Relaxed structures from a DFT study of an O vacancy in amorphous InGaZnO4 of low density (5.24 g/cm³)

They can include metastable forms and reference structures, such as a clean host or a free molecule. Learned potentials proposed many of the starting structures, and made any amorphous part.

A periodic cell (Ga24In24O95Zn24, charge +2), relaxed in r2SCAN:
167
Lattice="13.4297 0 0 0 13.4297 0 0 0 13.4297" pbc="T T T"
O 5.28 10.375 0.063
O 3.843 2.381 0.184
In 7.858 5.301 0.172
O 8.853 9.663 0.163
O 6.848 1.949 0.351
Zn 4.231 5.944 0.491
O 11.498 8.301 0.546
O 12.301 2.289 0.697
O 9.813 1.525 1.05
Ga 9.461 11.238 0.993
O 2.05 0.115 1.33
O 1.596 2.995 1.456
O 8.899 6.462 1.513
O 12.396 13.035 1.526
In 13.358 8.151 1.613
In 0.387 1.212 1.706
In 9.785 8.285 1.678
Ga 4.74 10.895 1.667
O 5.042 12.866 1.656
O 7.987 3.927 1.899
O 3.419 5.049 2.027
Ga 6.704 2.675 2.139
Ga 3.366 3.17 2.143
O 10.641 10.441 2.198
O 8.563 12.178 2.296
In 11.097 2.716 2.356
O 3.124 10.775 2.408
Zn 9.31 0.438 2.583
O 1.738 7.703 2.605
Zn 12.401 11.426 2.654
Zn 3.016 12.711 2.671
O 6.213 10.73 2.751
O 5.045 2.825 2.911
Zn 9.024 5.173 2.966
O 11.912 7.278 2.995
O 0.011 9.789 2.997
O 7.549 1.278 3.051
In 6.599 12.789 3.064
O 10.873 4.522 3.227
Zn 2.038 9.489 3.324
O 0.479 4.926 3.416
O 8.602 8.694 3.424
O 12.975 1.965 3.554
In 2.372 6.026 3.602
Ga 12.222 5.622 3.799
Zn 9.59 10.5 3.81
O 10.351 1.367 3.888
O 2.441 2.366 3.876
Ga 0.834 3.252 4.124
Ga 6.765 9.789 4.178
O 6.138 8.081 4.429
O 12.371 12.427 4.431
O 3.193 12.907 4.512
Ga 11.939 0.746 4.659
O 8.213 5.657 4.653
Ga 7.888 7.442 4.658
In 12.357 8.438 4.677
Zn 7.985 1.307 4.947
Zn 4.759 3.406 4.86
O 3.619 4.994 4.991
O 8.093 10.881 5.008
O 2.992 9.447 5.145
O 10.931 9.893 5.143
O 6.508 13.267 5.084
Ga 2.83 1.1 5.271
O 12.236 6.397 5.503
Zn 3.61 11.311 5.473
O 6.692 2.754 5.62
O 5.502 10.534 5.588
O 1.801 6.879 5.685
Zn 4.782 8.616 5.746
O 0.541 3.691 5.865
O 4.295 1.872 6.019
O 0.144 9.426 5.992
In 12.341 11.202 6.149
In 7.844 4.325 6.228
Ga 6.823 11.741 6.201
O 8.304 8.223 6.259
Ga 1.787 8.669 6.342
O 11.905 1.249 6.433
O 1.563 0.943 6.575
O 8.522 0.776 6.686
Ga 5.871 1.168 6.65
Ga 3.247 5.752 6.655
In 9.475 9.946 6.74
In 0.161 5.552 6.825
O 9.642 3.66 6.923
Zn 10.116 1.816 7.012
O 4.437 7.306 7.105
In 0.114 2.32 7.335
O 10.533 11.731 7.277
O 3.152 11.744 7.365
O 5.92 12.84 7.461
O 4.66 4.734 7.572
O 7.324 5.717 7.664
O 7.871 11.033 7.715
O 10.547 8.457 7.773
O 13.25 11.947 7.797
In 8.83 7.144 7.94
O 1.921 5.471 7.951
Ga 5.617 6.222 8.085
O 2.145 8.709 8.128
In 1.593 12.898 8.127
O 12.592 4.098 8.196
In 8.956 12.826 8.208
Ga 4.71 11.707 8.272
Zn 12.001 13.286 8.275
Zn 10.599 4.311 8.375
O 5.867 1.81 8.453
O 5.34 10.016 8.646
O 10.439 0.807 8.841
Zn 4.864 3.347 8.817
O 0.176 1.041 8.966
Zn 1.479 7.092 9.022
O 13.037 6.695 9.12
O 10.047 5.991 9.261
In 3.885 8.663 9.305
In 11.315 7.792 9.493
O 8.088 8.272 9.46
In 7.239 10.11 9.603
Ga 6.054 0.561 9.797
O 5.362 6.918 9.782
O 4.782 12.586 9.897
O 7.71 13.182 9.877
In 12.677 4.901 10.183
O 1.885 12.665 10.23
O 10.756 3.691 10.34
Zn 10.559 1.736 10.515
O 2.728 7.263 10.474
O 4.541 3.936 10.564
Zn 3.92 5.724 10.743
O 8.842 10.964 10.72
Zn 0.627 0.641 10.804
Zn 7.076 7.318 10.815
O 3.566 10.101 11.028
Ga 3.389 11.964 10.998
Ga 9.764 5.145 11.182
O 11.427 8.864 11.224
O 5.827 1.335 11.446
O 6.34 9.101 11.454
Ga 8.584 12.663 11.512
O 12.148 0.963 11.555
O 11.434 6.045 11.589
O 0.298 4.076 11.684
O 8.327 6.206 11.72
O 9.316 0.957 11.884
Zn 10.061 10.013 11.884
O 1.441 1.608 12.306
Zn 12.742 2.639 12.305
In 5.364 3.184 12.309
Ga 4.61 9.183 12.281
Zn 2.148 7.235 12.391
Ga 12.07 7.571 12.424
O 9.033 3.843 12.546
O 2.94 5.345 12.49
O 3.797 12.89 12.548
O 7.346 12.233 12.812
In 1.931 3.667 12.928
Zn 7.137 10.242 12.89
O 10.185 11.958 12.875
O 0.4 7.554 13.033
O 3.914 7.747 13.122
In 5.767 0.058 13.15
Ga 8.644 2.171 13.159
In 11.251 0.284 13.335
Ga 2.801 0.814 13.252
O 5.834 4.943 13.303

A periodic cell (Ga24In24O95Zn24, charge +2), relaxed in HSE06:
167
Lattice="13.4297 0 0 0 13.4297 0 0 0 13.4297" pbc="T T T"
O 5.315 10.363 0.029
In 7.815 5.316 0.139
O 8.869 9.706 0.121
O 3.838 2.403 0.157
O 6.857 1.958 0.339
Zn 4.208 5.965 0.506
O 12.344 2.361 0.717
O 11.436 7.966 0.739
O 9.851 1.594 1.013
Ga 9.497 11.269 0.972
O 2.07 0.151 1.337
O 1.618 3.011 1.439
O 8.72 6.515 1.519
O 12.383 13.116 1.48
In 9.639 8.315 1.62
Ga 4.846 10.903 1.641
O 5.117 12.861 1.62
In 0.403 1.242 1.692
In 13.261 8.184 1.818
O 7.966 3.943 1.862
Ga 6.7 2.687 2.12
Ga 3.365 3.197 2.141
O 3.413 5.067 2.052
O 10.635 10.429 2.166
O 8.612 12.262 2.225
In 11.148 2.773 2.346
O 3.296 10.764 2.475
Zn 12.455 11.464 2.539
Zn 9.331 0.528 2.554
O 1.714 7.681 2.642
O 0.266 10.047 2.572
O 6.336 10.716 2.693
Zn 3 12.659 2.65
O 5.047 2.852 2.891
Zn 9.003 5.184 2.927
O 7.556 1.31 3.042
In 6.674 12.784 3.008
O 10.89 4.602 3.151
Zn 2.056 9.51 3.22
O 8.579 8.688 3.42
O 0.461 4.906 3.527
O 12.02 7.399 3.458
O 13.019 1.954 3.558
In 2.335 6.025 3.619
O 10.405 1.428 3.842
Zn 9.631 10.435 3.807
O 2.458 2.37 3.887
Ga 12.22 5.632 3.902
Ga 0.853 3.226 4.178
Ga 6.778 9.792 4.164
O 12.321 12.408 4.38
O 6.159 8.092 4.47
O 3.103 12.884 4.502
Ga 11.947 0.74 4.62
O 8.215 5.642 4.65
Ga 7.884 7.426 4.654
Zn 4.704 3.407 4.838
Zn 7.905 1.303 4.951
O 3.595 5.016 4.994
O 8.108 10.86 5.013
O 6.504 13.241 5.007
O 2.928 9.421 5.147
O 10.873 9.876 5.212
Ga 2.806 1.072 5.274
In 11.877 8.081 5.497
O 5.488 10.545 5.539
Zn 3.566 11.291 5.453
O 6.678 2.754 5.675
O 1.723 6.81 5.749
Zn 4.729 8.632 5.707
O 12.067 6.024 5.767
O 0.628 3.581 5.943
O 4.274 1.865 5.987
O 0.029 9.297 5.998
In 12.367 11.157 6.048
Ga 6.806 11.761 6.143
In 7.848 4.323 6.233
O 8.46 8.176 6.226
Ga 1.714 8.624 6.312
O 11.907 1.219 6.399
O 8.553 0.743 6.638
O 1.592 0.895 6.624
Ga 5.822 1.217 6.686
Ga 3.259 5.76 6.667
In 9.444 9.987 6.78
In 0.25 5.399 6.908
Zn 10.127 1.801 6.988
O 9.614 3.641 6.962
O 4.436 7.308 7.073
O 10.543 11.712 7.346
In 0.101 2.212 7.368
O 3.165 11.723 7.366
O 5.914 12.87 7.404
O 4.697 4.741 7.547
O 7.332 5.757 7.626
O 10.743 8.38 7.616
O 7.843 11.056 7.699
O 13.262 11.878 7.697
In 8.876 7.117 7.922
O 1.995 5.455 8.019
Ga 5.619 6.243 8.059
O 2.137 8.692 8.098
In 1.576 12.819 8.128
Ga 4.728 11.733 8.249
In 8.934 12.848 8.19
Zn 11.957 13.167 8.233
O 12.638 4.015 8.267
Zn 10.648 4.32 8.35
O 5.799 1.834 8.474
O 5.343 10.039 8.643
O 10.439 0.79 8.821
Zn 4.809 3.391 8.84
O 0.131 0.917 8.962
Zn 1.496 7.094 9.045
O 10.099 6.025 9.223
O 13.056 6.674 9.17
In 3.862 8.7 9.281
O 8.209 8.333 9.406
In 11.349 7.789 9.494
In 7.236 10.115 9.578
O 5.385 6.96 9.742
Ga 6.035 0.594 9.806
O 7.697 13.237 9.845
O 4.781 12.613 9.871
In 12.665 4.895 10.22
O 1.885 12.626 10.226
O 10.735 3.71 10.329
Zn 10.568 1.739 10.481
O 2.738 7.33 10.499
O 4.502 3.985 10.582
Zn 7.122 7.35 10.744
O 8.832 11.012 10.673
Zn 0.628 0.609 10.803
Zn 3.905 5.785 10.783
O 3.604 10.12 11.011
Ga 3.406 11.975 10.992
Ga 9.77 5.136 11.205
O 11.386 8.804 11.273
O 5.822 1.373 11.446
O 6.371 9.115 11.405
Ga 8.567 12.709 11.47
O 12.141 0.989 11.557
O 11.428 6.029 11.612
O 0.321 4.068 11.674
O 8.316 6.198 11.674
Zn 10.074 10.078 11.82
O 9.309 0.981 11.87
O 1.444 1.611 12.293
Zn 12.779 2.635 12.322
In 5.339 3.208 12.295
Ga 4.632 9.18 12.254
Zn 2.105 7.3 12.448
O 9.011 3.872 12.541
O 2.899 5.391 12.514
Ga 12.06 7.531 12.519
O 3.811 12.925 12.526
O 7.332 12.264 12.749
Zn 7.154 10.28 12.833
O 10.204 11.978 12.845
In 1.941 3.686 12.923
In 5.778 0.092 13.134
O 0.365 7.621 13.127
O 3.927 7.766 13.107
Ga 2.804 0.831 13.246
Ga 8.645 2.199 13.15
In 11.235 0.32 13.311
O 5.808 4.955 13.278

A periodic cell (Ga24In24O95Zn24, charge +2), relaxed in r2SCAN:
167
Lattice="13.4297 0 0 0 13.4297 0 0 0 13.4297" pbc="T T T"
O 4.078 1.888 0.136
In 7.913 5.304 0.074
Zn 4.311 5.969 0.073
O 6.859 2.012 0.224
O 8.943 9.797 0.2
O 5.424 10.046 0.2
O 12.43 2.426 0.71
O 11.479 7.906 0.852
O 9.893 1.603 0.955
Ga 9.688 11.267 1.122
O 1.841 13.406 1.235
O 1.807 2.956 1.316
O 3.337 5.297 1.545
O 8.607 6.535 1.533
In 9.577 8.297 1.615
O 5.045 12.736 1.596
Ga 4.806 10.81 1.676
O 12.36 13.282 1.731
O 8.056 3.877 1.78
In 0.483 1.352 2.011
Ga 6.708 2.686 2.029
Ga 3.4 3.514 2.109
In 11.066 2.885 2.268
In 12.937 8.396 2.261
O 10.755 10.345 2.329
O 3.173 10.602 2.335
O 8.659 12.221 2.289
Zn 9.292 0.544 2.46
Zn 2.825 12.506 2.537
O 1.441 7.801 2.638
Zn 12.47 11.652 2.704
O 5.074 3.041 2.769
O 6.293 10.671 2.785
O 7.47 1.258 2.914
Zn 8.85 5.188 2.948
In 6.636 12.751 2.953
O 10.746 4.715 3.082
O 0.113 10.174 3.154
In 2.266 6.053 3.251
Zn 1.993 9.518 3.386
O 8.586 8.636 3.471
O 12.68 2.335 3.605
O 0.336 5.048 3.777
O 11.771 7.411 3.788
O 1.669 1.588 3.85
O 10.094 1.585 3.885
O 2.804 4.002 3.86
Zn 9.701 10.267 3.934
Ga 12.026 5.594 4.029
Ga 1.029 3.319 4.253
Ga 6.739 9.755 4.269
O 3.075 12.615 4.391
O 12.094 12.709 4.415
Ga 11.724 1.06 4.638
O 8.024 5.576 4.64
O 6.178 8.05 4.623
Zn 4.566 3.287 4.73
Ga 7.904 7.383 4.718
Zn 8.149 1.303 4.834
O 3.31 6.692 4.929
O 6.606 13.207 4.986
O 8.202 10.718 5.123
Ga 2.6 0.736 5.199
O 2.783 9.472 5.256
O 11.01 9.889 5.41
Zn 3.737 11.201 5.432
Zn 4.424 8.236 5.472
O 6.746 2.523 5.581
O 5.569 10.532 5.597
O 4.153 1.611 5.685
In 11.798 7.959 5.862
O 11.794 5.743 5.982
In 12.228 11.478 6.003
O 0.88 3.568 6.065
Ga 6.928 11.719 6.132
In 7.546 4.287 6.213
O 8.784 7.978 6.229
O 4.752 4.459 6.331
O 0.366 7.844 6.338
Ga 5.77 1.01 6.367
O 8.786 0.571 6.495
O 11.808 1.354 6.471
Ga 3.529 5.853 6.52
Ga 1.5 9.305 6.611
O 1.514 0.632 6.685
In 0.294 5.476 6.825
O 9.442 3.753 6.895
O 0.527 10.927 6.919
In 9.542 9.903 6.951
Zn 9.976 1.965 7.083
In 0.153 2.13 7.341
O 3.287 11.666 7.312
O 4.565 7.243 7.372
O 6.046 12.8 7.384
Zn 10.921 4.682 7.581
O 10.813 11.823 7.572
O 2.118 5.725 7.686
O 7.252 5.68 7.738
O 10.838 8.39 7.785
O 8.03 11.043 7.767
Zn 4.75 3.381 7.923
In 8.857 6.968 8.017
In 1.534 12.468 8.068
O 5.583 1.756 8.164
O 12.695 3.978 8.204
O 2.224 8.97 8.246
Ga 4.828 11.692 8.225
In 8.849 12.934 8.239
Zn 11.743 13.366 8.263
Ga 5.657 6.178 8.469
O 5.521 10.075 8.71
O 13.418 0.577 8.849
Zn 1.446 7.296 8.818
O 10.234 0.985 8.878
O 13.074 6.678 9.05
O 4.77 4.735 9.219
O 10.212 5.82 9.155
In 4.031 8.655 9.218
O 8.466 8.385 9.451
Ga 5.811 0.703 9.648
In 11.315 7.721 9.695
In 7.381 10.158 9.666
O 4.612 12.682 9.772
O 7.472 13.309 9.772
O 5.566 7.237 9.976
In 12.746 4.923 10.126
O 1.729 12.383 10.17
O 2.67 7.223 10.329
Zn 3.762 5.694 10.525
Zn 10.573 1.777 10.56
O 8.934 11.261 10.676
Zn 0.541 0.487 10.766
O 11.11 3.663 10.809
Zn 7.323 7.472 10.865
Ga 3.342 11.873 10.911
O 3.686 10.027 10.979
Ga 9.922 5.127 11.187
O 5.674 1.503 11.273
O 11.373 8.971 11.355
Ga 8.32 12.886 11.387
O 11.504 6.269 11.477
O 6.615 9.253 11.49
O 12.19 1.048 11.567
O 0.339 4.164 11.701
O 8.524 6.265 11.671
O 9.241 1.002 11.819
Zn 10.197 10.368 11.863
O 1.631 1.482 12.024
O 3.547 4.476 12.013
Zn 2.072 7.753 12.12
Ga 4.817 9.152 12.174
Zn 12.39 2.964 12.305
In 5.245 3.196 12.33
O 9.088 3.874 12.491
O 3.737 12.673 12.507
Ga 12.141 7.716 12.562
In 1.92 3.451 12.741
O 3.923 7.663 12.733
O 7.173 12.379 12.716
O 0.452 7.876 12.927
Zn 7.215 10.426 13.019
In 5.573 0.226 13.123
Ga 8.653 2.213 13.116
O 5.937 4.963 13.114
O 10.473 11.976 13.059
Ga 2.718 0.615 13.212
In 11.439 0.374 13.388

A periodic cell (Ga24In24O95Zn24, charge +2), relaxed in HSE06:
167
Lattice="13.4297 0 0 0 13.4297 0 0 0 13.4297" pbc="T T T"
O 4.103 1.853 0.115
In 7.883 5.284 0.061
Zn 4.309 5.974 0.081
O 6.867 2.001 0.232
O 8.949 9.809 0.21
O 5.448 10.008 0.223
O 12.452 2.445 0.733
O 9.921 1.632 0.946
O 11.481 7.937 0.854
Ga 9.691 11.275 1.128
O 1.851 13.418 1.237
O 1.836 2.944 1.289
O 8.616 6.521 1.481
O 3.329 5.315 1.557
In 9.558 8.283 1.574
O 5.081 12.724 1.584
Ga 4.833 10.812 1.676
O 12.389 13.299 1.738
O 8.016 3.896 1.777
In 0.502 1.361 2.013
Ga 6.692 2.689 2.026
Ga 3.39 3.539 2.113
O 8.63 12.277 2.21
In 11.098 2.887 2.286
In 12.925 8.402 2.277
O 3.2 10.587 2.326
Zn 9.272 0.59 2.439
O 10.749 10.391 2.354
Zn 2.799 12.469 2.533
O 1.419 7.789 2.625
Zn 12.45 11.656 2.719
O 5.059 3.054 2.758
O 6.296 10.682 2.81
O 7.456 1.278 2.93
Zn 8.851 5.197 2.925
In 6.652 12.759 2.946
O 10.752 4.711 3.092
O 0.123 10.176 3.111
In 2.237 6.051 3.242
Zn 1.995 9.509 3.363
O 8.663 8.568 3.459
O 12.688 2.324 3.615
O 0.324 5.035 3.767
O 11.812 7.414 3.824
O 1.66 1.593 3.86
O 10.112 1.577 3.88
O 2.778 4.004 3.852
Ga 12.028 5.596 4.042
Zn 9.715 10.192 3.956
Ga 1.016 3.316 4.263
Ga 6.691 9.783 4.311
O 3.02 12.595 4.392
O 12.111 12.697 4.447
Ga 11.731 1.047 4.64
O 8.038 5.586 4.638
O 6.183 8.064 4.606
Zn 4.531 3.286 4.722
Ga 7.907 7.393 4.717
Zn 8.151 1.293 4.848
O 3.284 6.671 4.913
O 6.634 13.206 4.977
O 8.193 10.689 5.118
Ga 2.597 0.728 5.194
O 2.779 9.466 5.253
O 11.017 9.88 5.448
Zn 3.722 11.201 5.441
Zn 4.407 8.197 5.451
O 4.175 1.578 5.631
O 6.778 2.525 5.632
O 5.566 10.566 5.626
In 11.834 7.962 5.888
O 11.818 5.75 5.998
In 12.216 11.477 6.034
O 0.857 3.56 6.073
Ga 6.954 11.735 6.131
In 7.608 4.285 6.203
O 4.681 4.433 6.33
O 8.731 7.986 6.259
Ga 5.772 1.018 6.369
O 0.373 7.88 6.395
O 8.823 0.54 6.492
O 11.829 1.347 6.472
Ga 3.498 5.843 6.508
Ga 1.513 9.336 6.625
O 1.556 0.659 6.715
O 9.473 3.738 6.9
In 0.28 5.439 6.865
O 0.535 10.957 6.924
In 9.536 9.877 6.964
Zn 9.996 1.944 7.088
In 0.157 2.118 7.345
O 4.552 7.222 7.339
O 3.295 11.677 7.321
O 6.059 12.811 7.373
Zn 10.924 4.693 7.605
O 10.835 11.816 7.604
O 2.096 5.731 7.682
O 7.244 5.666 7.717
O 10.831 8.377 7.783
O 8.052 11.048 7.764
Zn 4.722 3.38 7.925
In 8.824 6.969 8.03
In 1.553 12.482 8.07
O 5.532 1.745 8.163
O 12.7 3.972 8.232
Ga 4.843 11.705 8.216
In 8.865 12.93 8.24
O 2.251 8.986 8.25
Zn 11.749 13.364 8.306
Ga 5.644 6.175 8.441
O 5.525 10.093 8.723
Zn 1.437 7.32 8.802
O 0.003 0.583 8.852
O 10.236 0.978 8.894
O 10.195 5.838 9.147
O 13.069 6.674 9.084
O 4.764 4.745 9.21
In 4.045 8.659 9.22
O 8.471 8.398 9.444
Ga 5.805 0.71 9.645
In 11.308 7.715 9.688
In 7.383 10.155 9.662
O 7.476 13.336 9.745
O 4.615 12.684 9.766
O 5.594 7.272 9.911
In 12.73 4.928 10.149
O 1.738 12.375 10.161
O 2.678 7.221 10.309
Zn 3.703 5.652 10.498
Zn 10.559 1.777 10.581
O 8.919 11.275 10.673
Zn 0.545 0.484 10.771
O 11.096 3.674 10.816
Zn 7.321 7.482 10.855
Ga 3.349 11.868 10.905
O 3.699 10.023 10.985
Ga 9.909 5.131 11.205
O 5.693 1.513 11.268
O 11.361 8.971 11.335
Ga 8.292 12.902 11.363
O 11.48 6.276 11.484
O 6.613 9.258 11.483
O 12.183 1.052 11.595
O 0.329 4.155 11.701
O 8.486 6.236 11.656
O 9.22 0.999 11.824
Zn 10.222 10.407 11.847
O 1.646 1.473 12.021
O 3.529 4.444 11.998
Zn 2.08 7.778 12.097
Ga 4.825 9.154 12.185
Zn 12.373 2.97 12.323
In 5.228 3.182 12.327
O 9.079 3.873 12.499
O 3.741 12.667 12.497
Ga 12.134 7.734 12.555
In 1.906 3.435 12.723
O 3.927 7.663 12.722
O 7.144 12.375 12.672
O 0.445 7.884 12.875
Zn 7.221 10.43 13.005
In 5.575 0.225 13.116
Ga 8.653 2.212 13.121
O 5.915 4.94 13.107
O 10.516 11.971 13.079
Ga 2.728 0.604 13.21
In 11.459 0.37 13.412

A periodic cell (Ga24In24O95Zn24), relaxed in r2SCAN:
167
Lattice="13.4297 0 0 0 13.4297 0 0 0 13.4297" pbc="T T T"
In 11.47 0.24 0.024
O 4.206 2.142 0.119
In 7.875 5.447 0.1
Zn 4.327 6.003 0.114
O 8.867 9.709 0.219
O 5.434 10.118 0.244
O 7.037 1.956 0.365
O 12.556 2.479 0.76
O 11.233 7.83 0.794
O 9.989 1.633 0.932
In 9.153 7.76 1.216
Ga 9.624 11.167 1.153
O 1.965 0.077 1.252
O 1.877 2.992 1.427
O 5.084 12.86 1.64
O 3.523 5.302 1.679
Ga 4.791 10.956 1.67
In 13.13 8.122 1.788
O 12.465 13.216 1.764
O 7.949 4.115 1.877
O 8.518 12.341 2.012
In 0.536 1.339 2.05
Ga 6.775 2.712 2.066
Ga 3.549 3.491 2.116
O 3.115 10.696 2.237
In 11.19 2.824 2.308
Zn 9.313 0.551 2.431
O 10.739 10.572 2.44
O 1.628 7.718 2.521
Zn 2.853 12.602 2.612
O 5.153 2.951 2.839
O 6.215 10.719 2.833
Zn 12.392 11.576 2.864
O 7.566 1.331 3.021
O 0.019 9.866 3.012
In 6.682 12.801 2.987
O 10.777 4.679 3.069
Zn 2.046 9.478 3.248
Zn 8.911 4.79 3.345
In 2.346 5.972 3.314
O 8.825 8.165 3.279
O 12.107 7.275 3.456
O 0.424 4.928 3.635
O 12.752 2.273 3.654
O 1.736 1.526 3.889
O 10.178 1.501 3.887
O 2.94 3.921 3.911
Zn 9.724 9.837 3.867
Ga 12.134 5.536 4.03
Ga 1.155 3.279 4.257
Ga 6.567 9.765 4.307
O 6.211 7.993 4.451
O 3.064 12.557 4.466
O 12.239 12.653 4.555
Ga 11.805 0.991 4.698
Ga 7.929 7.294 4.671
Zn 4.626 3.215 4.842
O 7.906 5.463 4.766
In 12.733 8.689 4.81
Zn 8.193 1.304 4.904
O 3.385 6.509 5.014
O 8.139 10.514 5.027
O 6.737 13.127 5.034
O 2.928 9.325 5.12
Ga 2.629 0.698 5.278
Zn 4.48 8.095 5.364
O 11.026 9.762 5.36
O 6.685 2.532 5.539
Zn 3.622 11.124 5.536
O 4.207 1.517 5.723
O 5.479 10.467 5.671
O 11.851 5.525 5.857
O 0.364 10.178 5.885
O 0.601 7.497 6.024
O 1.011 3.623 6.054
O 8.667 7.876 6.236
Ga 6.859 11.628 6.184
In 12.194 11.465 6.256
Ga 5.836 1.02 6.444
In 7.394 4.224 6.418
O 11.828 1.446 6.496
Ga 1.652 9.004 6.461
O 4.803 4.373 6.593
O 1.542 0.717 6.748
O 8.608 0.76 6.68
Ga 3.6 5.786 6.668
In 0.333 5.513 6.757
In 9.454 9.806 6.814
O 9.352 3.712 6.974
Zn 10.032 1.946 7.19
In 0.189 2.253 7.343
O 4.585 7.345 7.27
O 10.394 11.644 7.318
O 5.87 12.761 7.346
Zn 10.916 4.686 7.358
O 3.072 11.613 7.413
O 7.826 10.941 7.729
O 2.17 5.682 7.823
O 7.158 5.629 7.91
O 12.682 4.064 8.138
In 8.87 6.907 8.054
O 13.048 11.966 8.072
O 5.779 1.817 8.207
O 2.104 8.885 8.211
In 8.899 12.806 8.167
Zn 4.871 3.48 8.291
Ga 4.661 11.744 8.265
In 1.507 12.721 8.275
Ga 5.959 6.946 8.369
O 10.082 8.624 8.453
Zn 11.999 13.422 8.558
O 5.261 10.105 8.829
O 10.348 0.806 8.914
Zn 1.396 7.207 8.878
O 7.362 8.041 9.029
O 0.137 1.122 9.081
O 10.248 5.742 9.114
O 13.02 6.684 9.063
In 3.748 8.785 9.459
In 7.218 10.073 9.608
Ga 5.91 0.731 9.681
In 11.34 7.702 9.707
O 7.522 13.224 9.712
O 4.59 12.79 9.793
O 4.521 4.112 9.981
O 5.105 7.073 10.027
In 12.618 4.852 10.066
O 1.763 12.604 10.358
Zn 3.633 5.734 10.488
O 2.44 7.3 10.501
Zn 10.577 1.675 10.579
O 8.769 11.059 10.743
O 11.008 3.584 10.8
Zn 0.633 0.763 10.903
Zn 6.925 7.285 10.952
Ga 3.371 12.064 11.039
Ga 9.803 5.067 11.1
O 3.569 10.178 11.149
O 5.834 1.579 11.297
O 11.386 6.213 11.446
O 11.397 8.952 11.388
Ga 8.293 12.808 11.356
O 8.406 6.246 11.451
O 6.453 9.144 11.491
O 12.176 1.032 11.677
O 9.208 0.946 11.801
O 0.157 4.25 11.763
In 5.001 3.412 11.928
Zn 10.149 10.287 11.899
O 1.692 1.719 12.164
O 3.274 4.824 12.24
Ga 4.694 9.225 12.301
Zn 12.283 2.956 12.351
Zn 1.967 7.636 12.358
O 9.044 3.942 12.554
Ga 11.934 7.608 12.565
O 7.071 12.358 12.617
O 3.826 12.899 12.582
In 1.73 3.683 12.919
O 5.935 5.048 12.922
O 3.803 7.768 12.92
Zn 7.2 10.426 12.936
Ga 8.713 2.212 13.08
O 0.269 7.721 13.14
O 10.424 11.895 13.062
In 5.684 0.412 13.157
Ga 2.837 0.868 13.3
